Relaxed structures from a DFT study of an adlayer of C6H6 on Si-terminated tetragonal WSi2(112)

They can include metastable forms and reference structures, such as a clean host or a free molecule. Learned potentials proposed many of the starting structures, and made any amorphous part.

A slab (C6H6Si60W24), relaxed in rev-vdW-DF2 with the first 48 atoms held:
96
Lattice="12.8777 0 0 -3.2607 9.6582 0 0 0 27.5" pbc="T T F"
Si 3.079 3.092 6
Si 9.518 3.092 6
Si -0.154 6.311 6
Si 6.285 6.311 6
Si 3.051 9.531 6
Si 9.49 9.531 6
Si 5.51 2.3 6.67
Si 11.949 2.3 6.67
Si 2.276 5.519 6.67
Si 8.715 5.519 6.67
Si -0.957 8.739 6.67
Si 5.482 8.739 6.67
W 1.479 1.485 7.322
W 7.918 1.485 7.322
W 4.685 4.705 7.322
W 11.124 4.705 7.322
W 1.451 7.924 7.322
W 7.89 7.924 7.322
Si 3.887 0.671 7.973
Si 10.326 0.671 7.973
Si 0.654 3.89 7.973
Si 7.093 3.89 7.973
Si 3.86 7.109 7.973
Si 10.299 7.109 7.973
Si 3.085 3.098 8.643
Si 9.524 3.098 8.643
Si -0.148 6.317 8.643
Si 6.29 6.317 8.643
Si 3.057 9.537 8.643
Si 9.496 9.537 8.643
W 5.493 2.283 9.294
W 11.932 2.283 9.294
W 2.26 5.503 9.294
W 8.699 5.503 9.294
W -0.973 8.722 9.294
W 5.465 8.722 9.294
Si 1.462 1.468 9.946
Si 7.901 1.468 9.946
Si 4.668 4.688 9.946
Si 11.107 4.688 9.946
Si 1.435 7.907 9.946
Si 7.874 7.907 9.946
Si 3.893 0.676 10.616
Si 10.332 0.676 10.616
Si 0.66 3.896 10.616
Si 7.099 3.896 10.616
Si 3.866 7.115 10.616
Si 10.304 7.115 10.616
W 3.081 3.095 11.256
W 9.52 3.092 11.278
W -0.161 6.316 11.274
W 6.285 6.31 11.27
W 3.054 9.526 11.262
W 9.487 9.53 11.25
Si 5.509 2.297 11.876
Si 11.94 2.301 11.878
Si 2.274 5.522 11.872
Si 8.71 5.517 11.873
Si -0.951 8.728 11.875
Si 5.468 8.748 11.875
Si 7.866 7.88 12.731
Si 1.453 1.457 12.763
Si 7.892 1.456 12.788
Si 4.658 4.679 12.764
Si 11.126 4.672 12.777
Si 1.417 7.907 12.811
W 3.903 0.698 13.162
W 10.361 0.7 13.18
W 0.683 3.912 13.169
W 7.122 3.92 13.182
W 3.887 7.139 13.183
W 10.322 7.146 13.181
Si 9.429 9.461 13.839
Si 9.54 3.033 13.899
Si 3.059 3.063 13.877
Si -0.185 6.318 13.9
Si 6.284 6.255 13.889
Si 3.039 9.504 13.877
Si 5.559 2.31 14.365
Si 8.948 5.411 14.355
Si 2.307 5.548 14.353
Si 5.714 8.63 14.363
Si -0.629 2.162 14.511
Si -1.047 8.966 14.508
C -1.481 9.325 16.443
C -0.297 1.756 16.452
C 12.266 0.324 16.68
C 2.094 1.104 16.686
C 1.143 2.061 16.691
C -2.916 9.019 16.669
H 11.22 0.046 16.826
H 9.675 7.974 16.807
H 3.139 1.374 16.855
H 1.42 3.104 16.862
H 11.907 2.433 17.004
H -0.814 8.648 17.003

A slab (C6H6Si60W24), relaxed in rev-vdW-DF2 with the first 48 atoms held:
96
Lattice="12.8777 0 0 -3.2607 9.6582 0 0 0 27.5" pbc="T T F"
Si 3.079 3.092 6
Si 9.518 3.092 6
Si -0.154 6.311 6
Si 6.285 6.311 6
Si 3.051 9.531 6
Si 9.49 9.531 6
Si 5.51 2.3 6.67
Si 11.949 2.3 6.67
Si 2.276 5.519 6.67
Si 8.715 5.519 6.67
Si -0.957 8.739 6.67
Si 5.482 8.739 6.67
W 1.479 1.485 7.322
W 7.918 1.485 7.322
W 4.685 4.705 7.322
W 11.124 4.705 7.322
W 1.451 7.924 7.322
W 7.89 7.924 7.322
Si 3.887 0.671 7.973
Si 10.326 0.671 7.973
Si 0.654 3.89 7.973
Si 7.093 3.89 7.973
Si 3.86 7.109 7.973
Si 10.299 7.109 7.973
Si 3.085 3.098 8.643
Si 9.524 3.098 8.643
Si -0.148 6.317 8.643
Si 6.29 6.317 8.643
Si 3.057 9.537 8.643
Si 9.496 9.537 8.643
W 5.493 2.283 9.294
W 11.932 2.283 9.294
W 2.26 5.503 9.294
W 8.699 5.503 9.294
W -0.973 8.722 9.294
W 5.465 8.722 9.294
Si 1.462 1.468 9.946
Si 7.901 1.468 9.946
Si 4.668 4.688 9.946
Si 11.107 4.688 9.946
Si 1.435 7.907 9.946
Si 7.874 7.907 9.946
Si 3.893 0.676 10.616
Si 10.332 0.676 10.616
Si 0.66 3.896 10.616
Si 7.099 3.896 10.616
Si 3.866 7.115 10.616
Si 10.304 7.115 10.616
W 3.079 3.089 11.269
W 9.514 3.092 11.276
W -0.159 6.311 11.271
W 6.282 6.31 11.27
W 3.049 9.529 11.271
W 9.488 9.527 11.271
Si 5.505 2.296 11.884
Si 11.955 2.289 11.851
Si 2.279 5.518 11.876
Si 8.71 5.517 11.886
Si -0.959 8.735 11.887
Si 5.48 8.732 11.881
Si 1.451 1.466 12.779
Si 7.885 1.469 12.759
Si 4.655 4.688 12.767
Si 11.091 4.7 12.755
Si 1.42 7.91 12.766
Si 7.86 7.909 12.767
W 3.919 0.701 13.181
W 10.36 0.7 13.176
W 0.688 3.922 13.17
W 7.124 3.92 13.18
W 3.893 7.14 13.18
W 10.332 7.137 13.181
Si 3.042 3.099 13.884
Si 9.469 3.095 13.887
Si -0.187 6.314 13.887
Si 6.251 6.321 13.884
Si 3.017 9.54 13.886
Si 9.455 9.535 13.886
Si 11.859 2.513 14.328
Si 5.448 2.47 14.4
Si 2.216 5.688 14.379
Si 8.646 5.697 14.402
Si -1.012 8.897 14.405
Si 5.414 8.925 14.387
H -0.188 0.635 17.096
H 10.594 1.98 17.054
C 11.561 2.483 17.119
C -0.135 1.724 17.16
C -1.258 3.881 17.227
H 10.7 4.469 17.201
H 2.02 1.776 17.28
C 1.1 2.363 17.27
C -0.022 4.514 17.338
C 1.154 3.756 17.352
H 2.121 4.258 17.431
H 0.03 5.603 17.406

A slab (C6H6Si60W24), relaxed in rev-vdW-DF2 with the first 48 atoms held:
96
Lattice="12.8777 0 0 -3.2607 9.6582 0 0 0 27.5" pbc="T T F"
Si 3.079 3.092 6
Si 9.518 3.092 6
Si -0.154 6.311 6
Si 6.285 6.311 6
Si 3.051 9.531 6
Si 9.49 9.531 6
Si 5.51 2.3 6.67
Si 11.949 2.3 6.67
Si 2.276 5.519 6.67
Si 8.715 5.519 6.67
Si -0.957 8.739 6.67
Si 5.482 8.739 6.67
W 1.479 1.485 7.322
W 7.918 1.485 7.322
W 4.685 4.705 7.322
W 11.124 4.705 7.322
W 1.451 7.924 7.322
W 7.89 7.924 7.322
Si 3.887 0.671 7.973
Si 10.326 0.671 7.973
Si 0.654 3.89 7.973
Si 7.093 3.89 7.973
Si 3.86 7.109 7.973
Si 10.299 7.109 7.973
Si 3.085 3.098 8.643
Si 9.524 3.098 8.643
Si -0.148 6.317 8.643
Si 6.29 6.317 8.643
Si 3.057 9.537 8.643
Si 9.496 9.537 8.643
W 5.493 2.283 9.294
W 11.932 2.283 9.294
W 2.26 5.503 9.294
W 8.699 5.503 9.294
W -0.973 8.722 9.294
W 5.465 8.722 9.294
Si 1.462 1.468 9.946
Si 7.901 1.468 9.946
Si 4.668 4.688 9.946
Si 11.107 4.688 9.946
Si 1.435 7.907 9.946
Si 7.874 7.907 9.946
Si 3.893 0.676 10.616
Si 10.332 0.676 10.616
Si 0.66 3.896 10.616
Si 7.099 3.896 10.616
Si 3.866 7.115 10.616
Si 10.304 7.115 10.616
W 3.07 3.109 11.262
W 9.52 3.09 11.267
W -0.154 6.308 11.282
W 6.282 6.31 11.27
W 3.071 9.523 11.255
W 9.485 9.529 11.28
Si 5.521 2.299 11.89
Si 11.942 2.299 11.879
Si 2.269 5.519 11.878
Si 8.709 5.515 11.885
Si -0.968 8.736 11.873
Si 5.473 8.736 11.878
Si 1.469 1.449 12.771
Si 7.895 1.463 12.78
Si 4.675 4.675 12.75
Si 11.108 4.676 12.769
Si 1.43 7.904 12.773
Si 7.874 7.893 12.769
W 3.912 0.694 13.069
W 10.352 0.696 13.182
W 0.687 3.925 13.193
W 7.107 3.902 13.198
W 3.883 7.135 13.186
W 10.328 7.141 13.199
Si 3.092 2.999 13.879
Si 9.511 3.046 13.881
Si -0.163 6.296 13.897
Si 6.286 6.262 13.886
Si 2.995 9.505 13.876
Si 9.513 9.48 13.904
Si -0.74 2.212 14.376
Si 2.455 5.432 14.368
Si 8.864 5.457 14.37
Si 5.628 8.676 14.373
Si 5.529 2.201 14.543
Si -0.656 8.714 14.49
C -0.255 9.155 16.427
C 5.036 1.667 16.467
C 5.382 0.228 16.641
C 1.195 8.895 16.622
C 2.656 0.922 16.672
C 3.583 1.909 16.691
H 1.604 1.168 16.841
H 1.516 7.857 16.754
H 3.167 9.634 16.838
H 3.268 2.932 16.915
H -0.889 8.458 17
H 5.665 2.32 17.093

A slab (C6H6Si60W24), relaxed in rev-vdW-DF2 with the first 48 atoms held:
96
Lattice="12.8777 0 0 -3.2607 9.6582 0 0 0 27.5" pbc="T T F"
Si 3.079 3.092 6
Si 9.518 3.092 6
Si -0.154 6.311 6
Si 6.285 6.311 6
Si 3.051 9.531 6
Si 9.49 9.531 6
Si 5.51 2.3 6.67
Si 11.949 2.3 6.67
Si 2.276 5.519 6.67
Si 8.715 5.519 6.67
Si -0.957 8.739 6.67
Si 5.482 8.739 6.67
W 1.479 1.485 7.322
W 7.918 1.485 7.322
W 4.685 4.705 7.322
W 11.124 4.705 7.322
W 1.451 7.924 7.322
W 7.89 7.924 7.322
Si 3.887 0.671 7.973
Si 10.326 0.671 7.973
Si 0.654 3.89 7.973
Si 7.093 3.89 7.973
Si 3.86 7.109 7.973
Si 10.299 7.109 7.973
Si 3.085 3.098 8.643
Si 9.524 3.098 8.643
Si -0.148 6.317 8.643
Si 6.29 6.317 8.643
Si 3.057 9.537 8.643
Si 9.496 9.537 8.643
W 5.493 2.283 9.294
W 11.932 2.283 9.294
W 2.26 5.503 9.294
W 8.699 5.503 9.294
W -0.973 8.722 9.294
W 5.465 8.722 9.294
Si 1.462 1.468 9.946
Si 7.901 1.468 9.946
Si 4.668 4.688 9.946
Si 11.107 4.688 9.946
Si 1.435 7.907 9.946
Si 7.874 7.907 9.946
Si 3.893 0.676 10.616
Si 10.332 0.676 10.616
Si 0.66 3.896 10.616
Si 7.099 3.896 10.616
Si 3.866 7.115 10.616
Si 10.304 7.115 10.616
W 3.078 3.087 11.272
W 9.514 3.09 11.273
W -0.158 6.311 11.27
W 6.282 6.309 11.271
W 3.049 9.528 11.27
W 9.49 9.526 11.276
Si 5.504 2.298 11.884
Si 11.938 2.305 11.852
Si 2.273 5.522 11.876
Si 8.711 5.517 11.885
Si -0.96 8.734 11.887
Si 5.473 8.738 11.88
Si 1.476 1.453 12.75
Si 7.902 1.454 12.762
Si 4.671 4.672 12.761
Si 11.106 4.674 12.771
Si 1.437 7.894 12.762
Si 7.876 7.891 12.754
W 3.916 0.704 13.181
W 10.355 0.705 13.178
W 0.686 3.923 13.171
W 7.122 3.924 13.18
W 3.89 7.143 13.181
W 10.33 7.14 13.183
Si 3.083 3.048 13.89
Si 9.522 3.046 13.889
Si -0.144 6.263 13.886
Si 6.294 6.267 13.887
Si 3.061 9.49 13.886
Si 9.495 9.475 13.886
Si -0.691 2.19 14.327
Si 5.711 2.213 14.394
Si 2.48 5.429 14.373
Si 8.917 5.43 14.398
Si -0.744 8.641 14.402
Si 5.703 8.643 14.383
H 10.965 1.461 17.022
H 0.423 0.589 17.096
C 11.803 2.156 17.102
C 0.241 1.664 17.159
C 11.564 3.534 17.21
H 10.541 3.914 17.175
H 2.334 2.171 17.316
C 1.311 2.55 17.288
C -0.242 4.415 17.335
C 1.067 3.924 17.368
H -0.423 5.49 17.4
H 1.904 4.619 17.465

A slab (C6H6Si60W24), relaxed in rev-vdW-DF2 with the first 48 atoms held:
96
Lattice="12.8777 0 0 -3.2607 9.6582 0 0 0 27.5" pbc="T T F"
Si 3.079 3.092 6
Si 9.518 3.092 6
Si -0.154 6.311 6
Si 6.285 6.311 6
Si 3.051 9.531 6
Si 9.49 9.531 6
Si 5.51 2.3 6.67
Si 11.949 2.3 6.67
Si 2.276 5.519 6.67
Si 8.715 5.519 6.67
Si -0.957 8.739 6.67
Si 5.482 8.739 6.67
W 1.479 1.485 7.322
W 7.918 1.485 7.322
W 4.685 4.705 7.322
W 11.124 4.705 7.322
W 1.451 7.924 7.322
W 7.89 7.924 7.322
Si 3.887 0.671 7.973
Si 10.326 0.671 7.973
Si 0.654 3.89 7.973
Si 7.093 3.89 7.973
Si 3.86 7.109 7.973
Si 10.299 7.109 7.973
Si 3.085 3.098 8.643
Si 9.524 3.098 8.643
Si -0.148 6.317 8.643
Si 6.29 6.317 8.643
Si 3.057 9.537 8.643
Si 9.496 9.537 8.643
W 5.493 2.283 9.294
W 11.932 2.283 9.294
W 2.26 5.503 9.294
W 8.699 5.503 9.294
W -0.973 8.722 9.294
W 5.465 8.722 9.294
Si 1.462 1.468 9.946
Si 7.901 1.468 9.946
Si 4.668 4.688 9.946
Si 11.107 4.688 9.946
Si 1.435 7.907 9.946
Si 7.874 7.907 9.946
Si 3.893 0.676 10.616
Si 10.332 0.676 10.616
Si 0.66 3.896 10.616
Si 7.099 3.896 10.616
Si 3.866 7.115 10.616
Si 10.304 7.115 10.616
W 3.077 3.089 11.271
W 9.516 3.089 11.27
W -0.157 6.309 11.271
W 6.284 6.308 11.274
W 3.048 9.529 11.274
W 9.488 9.527 11.273
Si 5.504 2.299 11.885
Si 11.946 2.299 11.881
Si 2.27 5.517 11.883
Si 8.71 5.516 11.879
Si -0.962 8.738 11.882
Si 5.472 8.743 11.862
Si 1.465 1.453 12.766
Si 7.902 1.455 12.762
Si 4.669 4.674 12.76
Si 11.111 4.672 12.758
Si 1.436 7.894 12.761
Si 7.886 7.89 12.75
W 3.917 0.705 13.18
W 10.358 0.705 13.175
W 0.683 3.922 13.179
W 7.125 3.923 13.18
W 3.887 7.141 13.169
W 10.329 7.143 13.179
Si 9.527 3.042 13.887
Si 3.087 3.052 13.888
Si -0.146 6.27 13.886
Si 6.289 6.252 13.893
Si 3.059 9.484 13.894
Si 9.496 9.488 13.891
Si 5.727 8.617 14.339
Si -0.725 2.211 14.388
Si 5.719 2.208 14.396
Si 2.477 5.438 14.391
Si 8.937 5.418 14.38
Si -0.755 8.652 14.39
H 4.877 4.955 17.262
C 5.44 5.889 17.321
H 3.677 7.136 17.27
C 4.767 7.112 17.326
H 7.36 4.902 17.372
C 6.836 5.86 17.38
C 7.563 7.054 17.436
C 5.492 8.307 17.369
C 6.893 8.276 17.427
H 4.967 9.265 17.383
H 8.654 7.028 17.473
H 7.456 9.211 17.453

A slab (C12H12Si60W24), relaxed in rev-vdW-DF2 with the first 48 atoms held:
108
Lattice="12.8777 0 0 -3.2607 9.6582 0 0 0 27.5" pbc="T T F"
Si 3.079 3.092 6
Si 9.518 3.092 6
Si -0.154 6.311 6
Si 6.285 6.311 6
Si 3.051 9.531 6
Si 9.49 9.531 6
Si 5.51 2.3 6.67
Si 11.949 2.3 6.67
Si 2.276 5.519 6.67
Si 8.715 5.519 6.67
Si -0.957 8.739 6.67
Si 5.482 8.739 6.67
W 1.479 1.485 7.322
W 7.918 1.485 7.322
W 4.685 4.705 7.322
W 11.124 4.705 7.322
W 1.451 7.924 7.322
W 7.89 7.924 7.322
Si 3.887 0.671 7.973
Si 10.326 0.671 7.973
Si 0.654 3.89 7.973
Si 7.093 3.89 7.973
Si 3.86 7.109 7.973
Si 10.299 7.109 7.973
Si 3.085 3.098 8.643
Si 9.524 3.098 8.643
Si -0.148 6.317 8.643
Si 6.29 6.317 8.643
Si 3.057 9.537 8.643
Si 9.496 9.537 8.643
W 5.493 2.283 9.294
W 11.932 2.283 9.294
W 2.26 5.503 9.294
W 8.699 5.503 9.294
W -0.973 8.722 9.294
W 5.465 8.722 9.294
Si 1.462 1.468 9.946
Si 7.901 1.468 9.946
Si 4.668 4.688 9.946
Si 11.107 4.688 9.946
Si 1.435 7.907 9.946
Si 7.874 7.907 9.946
Si 3.893 0.676 10.616
Si 10.332 0.676 10.616
Si 0.66 3.896 10.616
Si 7.099 3.896 10.616
Si 3.866 7.115 10.616
Si 10.304 7.115 10.616
W 3.056 9.528 11.245
W 9.495 9.528 11.245
W 3.085 3.103 11.265
W 9.524 3.103 11.265
W -0.158 6.314 11.271
W 6.281 6.314 11.271
Si 5.497 2.307 11.883
Si 11.936 2.307 11.883
Si 2.281 5.52 11.872
Si 8.719 5.521 11.872
Si -0.954 8.728 11.885
Si 5.485 8.728 11.885
Si 1.445 1.462 12.766
Si 7.884 1.463 12.765
Si 4.676 4.679 12.797
Si 11.115 4.679 12.796
Si 1.403 7.895 12.763
Si 7.842 7.895 12.764
W 3.908 0.692 13.143
W 10.346 0.692 13.143
W 0.684 3.905 13.166
W 7.123 3.905 13.166
W 3.884 7.146 13.186
W 10.323 7.146 13.186
Si 2.964 9.467 13.841
Si 9.402 9.467 13.841
Si 3.078 3.042 13.893
Si 9.517 3.041 13.893
Si -0.194 6.309 13.898
Si 6.245 6.309 13.898
Si 2.305 5.556 14.338
Si 8.749 5.551 14.338
Si -0.734 2.202 14.498
Si 5.706 2.202 14.497
Si -1.083 9.051 14.517
Si 5.356 9.05 14.517
C -0.392 1.781 16.445
C 6.047 1.781 16.445
C -1.518 9.405 16.461
C 4.921 9.405 16.461
C 5.775 0.339 16.668
C 12.214 0.339 16.668
C 2.012 1.194 16.699
C 8.451 1.194 16.699
C 1.035 2.124 16.696
C 7.474 2.124 16.696
C -2.942 9.061 16.681
C 3.497 9.061 16.681
H 4.738 0.022 16.798
H 11.177 0.022 16.798
H 3.238 8.008 16.815
H 9.677 8.008 16.816
H 3.044 1.504 16.873
H 9.483 1.503 16.873
H 1.282 3.175 16.863
H 7.722 3.175 16.862
H 5.354 2.437 16.999
H 11.792 2.437 16.999
H -0.834 8.747 17.023
H 5.605 8.747 17.023

A slab (C12H12Si60W24), relaxed in rev-vdW-DF2 with the first 48 atoms held:
108
Lattice="12.8777 0 0 -3.2607 9.6582 0 0 0 27.5" pbc="T T F"
Si 3.079 3.092 6
Si 9.518 3.092 6
Si -0.154 6.311 6
Si 6.285 6.311 6
Si 3.051 9.531 6
Si 9.49 9.531 6
Si 5.51 2.3 6.67
Si 11.949 2.3 6.67
Si 2.276 5.519 6.67
Si 8.715 5.519 6.67
Si -0.957 8.739 6.67
Si 5.482 8.739 6.67
W 1.479 1.485 7.322
W 7.918 1.485 7.322
W 4.685 4.705 7.322
W 11.124 4.705 7.322
W 1.451 7.924 7.322
W 7.89 7.924 7.322
Si 3.887 0.671 7.973
Si 10.326 0.671 7.973
Si 0.654 3.89 7.973
Si 7.093 3.89 7.973
Si 3.86 7.109 7.973
Si 10.299 7.109 7.973
Si 3.085 3.098 8.643
Si 9.524 3.098 8.643
Si -0.148 6.317 8.643
Si 6.29 6.317 8.643
Si 3.057 9.537 8.643
Si 9.496 9.537 8.643
W 5.493 2.283 9.294
W 11.932 2.283 9.294
W 2.26 5.503 9.294
W 8.699 5.503 9.294
W -0.973 8.722 9.294
W 5.465 8.722 9.294
Si 1.462 1.468 9.946
Si 7.901 1.468 9.946
Si 4.668 4.688 9.946
Si 11.107 4.688 9.946
Si 1.435 7.907 9.946
Si 7.874 7.907 9.946
Si 3.893 0.676 10.616
Si 10.332 0.676 10.616
Si 0.66 3.896 10.616
Si 7.099 3.896 10.616
Si 3.866 7.115 10.616
Si 10.304 7.115 10.616
W 3.082 3.092 11.259
W 9.519 3.091 11.279
W -0.162 6.316 11.279
W 6.288 6.308 11.268
W 3.053 9.528 11.263
W 9.488 9.529 11.251
Si 5.51 2.296 11.88
Si 11.939 2.3 11.881
Si 2.276 5.516 11.852
Si 8.71 5.515 11.875
Si -0.952 8.728 11.875
Si 5.472 8.749 11.869
Si 7.867 7.878 12.733
Si 1.455 1.457 12.757
Si 7.893 1.457 12.785
Si 4.661 4.677 12.772
Si 11.124 4.669 12.772
Si 1.417 7.91 12.804
W 3.903 0.695 13.167
W 10.361 0.698 13.182
W 0.682 3.908 13.17
W 7.122 3.917 13.185
W 3.888 7.14 13.169
W 10.323 7.144 13.182
Si 9.433 9.46 13.834
Si 9.543 3.032 13.9
Si 3.057 3.064 13.881
Si -0.189 6.311 13.909
Si 6.281 6.257 13.886
Si 3.04 9.499 13.879
Si 2.296 5.574 14.313
Si 5.687 8.64 14.349
Si 5.557 2.31 14.375
Si 8.95 5.407 14.361
Si -0.617 2.154 14.52
Si -1.042 8.953 14.507
C -1.478 9.29 16.448
C -0.302 1.715 16.46
C 12.266 0.281 16.675
C 2.091 1.067 16.705
C 1.135 2.019 16.71
C -2.913 8.979 16.668
H 9.682 7.931 16.788
H 7.957 9.656 16.804
H 3.136 1.34 16.871
H 1.404 3.062 16.882
H 11.898 2.385 17.016
H -0.811 8.608 17.003
H 3.466 3.943 17.158
C 3.556 5.029 17.23
H 5.713 5.001 17.15
C 4.818 5.622 17.234
H 1.415 5.363 17.338
C 2.405 5.827 17.318
C 4.931 7.01 17.337
C 2.523 7.217 17.429
H 5.92 7.475 17.35
C 3.785 7.807 17.435
H 1.627 7.838 17.498
H 3.882 8.892 17.513

A slab (C12H12Si60W24), relaxed in rev-vdW-DF2 with the first 48 atoms held:
108
Lattice="12.8777 0 0 -3.2607 9.6582 0 0 0 27.5" pbc="T T F"
Si 3.079 3.092 6
Si 9.518 3.092 6
Si -0.154 6.311 6
Si 6.285 6.311 6
Si 3.051 9.531 6
Si 9.49 9.531 6
Si 5.51 2.3 6.67
Si 11.949 2.3 6.67
Si 2.276 5.519 6.67
Si 8.715 5.519 6.67
Si -0.957 8.739 6.67
Si 5.482 8.739 6.67
W 1.479 1.485 7.322
W 7.918 1.485 7.322
W 4.685 4.705 7.322
W 11.124 4.705 7.322
W 1.451 7.924 7.322
W 7.89 7.924 7.322
Si 3.887 0.671 7.973
Si 10.326 0.671 7.973
Si 0.654 3.89 7.973
Si 7.093 3.89 7.973
Si 3.86 7.109 7.973
Si 10.299 7.109 7.973
Si 3.085 3.098 8.643
Si 9.524 3.098 8.643
Si -0.148 6.317 8.643
Si 6.29 6.317 8.643
Si 3.057 9.537 8.643
Si 9.496 9.537 8.643
W 5.493 2.283 9.294
W 11.932 2.283 9.294
W 2.26 5.503 9.294
W 8.699 5.503 9.294
W -0.973 8.722 9.294
W 5.465 8.722 9.294
Si 1.462 1.468 9.946
Si 7.901 1.468 9.946
Si 4.668 4.688 9.946
Si 11.107 4.688 9.946
Si 1.435 7.907 9.946
Si 7.874 7.907 9.946
Si 3.893 0.676 10.616
Si 10.332 0.676 10.616
Si 0.66 3.896 10.616
Si 7.099 3.896 10.616
Si 3.866 7.115 10.616
Si 10.304 7.115 10.616
W 9.521 3.09 11.25
W 3.076 3.107 11.253
W -0.149 6.313 11.265
W 6.285 6.315 11.278
W 3.072 9.523 11.258
W 9.481 9.538 11.283
Si 5.515 2.306 11.895
Si 11.953 2.287 11.884
Si 2.273 5.519 11.873
Si 8.702 5.516 11.898
Si -0.963 8.734 11.871
Si 5.474 8.738 11.873
Si 7.885 1.452 12.741
Si 1.45 1.461 12.818
Si 4.67 4.683 12.759
Si 11.094 4.678 12.763
Si 1.415 7.91 12.791
Si 7.887 7.888 12.774
W 3.905 0.695 13.067
W 10.352 0.702 13.194
W 0.673 3.918 13.178
W 7.109 3.894 13.177
W 3.885 7.132 13.196
W 10.323 7.129 13.164
Si 9.433 3.024 13.845
Si 3.079 3.017 13.863
Si 6.305 6.232 13.906
Si -0.205 6.319 13.891
Si 2.983 9.507 13.874
Si 9.471 9.503 13.915
Si 2.3 5.527 14.342
Si 5.669 8.649 14.343
Si 5.51 2.216 14.546
Si 11.829 2.558 14.516
Si 8.991 5.404 14.523
Si -0.906 8.897 14.466
C -0.45 9.305 16.407
C 4.955 1.703 16.47
C 11.404 2.898 16.458
C 9.318 4.975 16.467
C 2.537 1.089 16.637
C 0.981 8.968 16.63
C 5.218 0.25 16.662
C 3.515 2.027 16.663
C 9.971 2.583 16.681
C 9.011 3.541 16.687
C -1.167 4.334 16.711
C 10.754 5.285 16.716
H 1.496 1.393 16.782
H 9.691 1.534 16.807
H 7.963 3.257 16.82
H 1.245 7.915 16.767
H 3.251 3.068 16.87
H -0.122 4.609 16.878
H -1.852 6.329 16.889
H 2.986 9.6 16.868
H 12.073 2.22 17.014
H 8.637 5.646 17.017
H -1.13 8.653 16.982
H 5.603 2.327 17.108

A slab (C12H12Si60W24), relaxed in rev-vdW-DF2 with the first 48 atoms held:
108
Lattice="12.8777 0 0 -3.2607 9.6582 0 0 0 27.5" pbc="T T F"
Si 3.079 3.092 6
Si 9.518 3.092 6
Si -0.154 6.311 6
Si 6.285 6.311 6
Si 3.051 9.531 6
Si 9.49 9.531 6
Si 5.51 2.3 6.67
Si 11.949 2.3 6.67
Si 2.276 5.519 6.67
Si 8.715 5.519 6.67
Si -0.957 8.739 6.67
Si 5.482 8.739 6.67
W 1.479 1.485 7.322
W 7.918 1.485 7.322
W 4.685 4.705 7.322
W 11.124 4.705 7.322
W 1.451 7.924 7.322
W 7.89 7.924 7.322
Si 3.887 0.671 7.973
Si 10.326 0.671 7.973
Si 0.654 3.89 7.973
Si 7.093 3.89 7.973
Si 3.86 7.109 7.973
Si 10.299 7.109 7.973
Si 3.085 3.098 8.643
Si 9.524 3.098 8.643
Si -0.148 6.317 8.643
Si 6.29 6.317 8.643
Si 3.057 9.537 8.643
Si 9.496 9.537 8.643
W 5.493 2.283 9.294
W 11.932 2.283 9.294
W 2.26 5.503 9.294
W 8.699 5.503 9.294
W -0.973 8.722 9.294
W 5.465 8.722 9.294
Si 1.462 1.468 9.946
Si 7.901 1.468 9.946
Si 4.668 4.688 9.946
Si 11.107 4.688 9.946
Si 1.435 7.907 9.946
Si 7.874 7.907 9.946
Si 3.893 0.676 10.616
Si 10.332 0.676 10.616
Si 0.66 3.896 10.616
Si 7.099 3.896 10.616
Si 3.866 7.115 10.616
Si 10.304 7.115 10.616
W 3.08 3.09 11.263
W 9.515 3.09 11.251
W -0.151 6.312 11.261
W 6.286 6.311 11.279
W 3.055 9.527 11.27
W 9.482 9.535 11.278
Si 5.499 2.31 11.869
Si 11.954 2.288 11.877
Si 2.276 5.515 11.881
Si 8.705 5.52 11.879
Si -0.959 8.737 11.851
Si 5.477 8.736 11.875
Si 7.893 1.44 12.734
Si 1.443 1.472 12.81
Si 4.658 4.678 12.785
Si 11.098 4.678 12.755
Si 1.428 7.898 12.769
Si 7.89 7.89 12.771
W 3.915 0.701 13.169
W 10.35 0.707 13.184
W 0.669 3.916 13.169
W 7.127 3.918 13.18
W 3.889 7.137 13.186
W 10.325 7.128 13.169
Si 9.456 3.026 13.834
Si 3.067 3.062 13.877
Si -0.179 6.286 13.884
Si 6.309 6.254 13.9
Si 3.046 9.479 13.889
Si 9.454 9.531 13.908
Si 5.709 2.205 14.35
Si -0.941 8.796 14.312
Si 2.315 5.539 14.377
Si 5.712 8.632 14.361
Si 11.845 2.54 14.511
Si 9.007 5.387 14.517
C 11.405 2.879 16.452
C 9.312 4.952 16.459
C 9.971 2.562 16.67
C 9.007 3.517 16.676
C -1.171 4.316 16.71
C 10.746 5.263 16.715
H 9.693 1.512 16.793
H 7.961 3.229 16.804
H -0.127 4.594 16.879
H -1.869 6.308 16.887
H 12.072 2.2 17.011
H 8.628 5.62 17.009
C 2.335 0.944 17.343
H 1.431 1.557 17.337
H 0.062 7.331 17.276
C 0.136 8.42 17.299
H 2.295 8.415 17.325
H -2.01 8.731 17.286
C 1.391 9.028 17.335
C -1.026 9.207 17.294
C 4.747 0.762 17.375
H 5.729 1.24 17.413
C 3.59 1.549 17.38
H 3.67 2.638 17.409
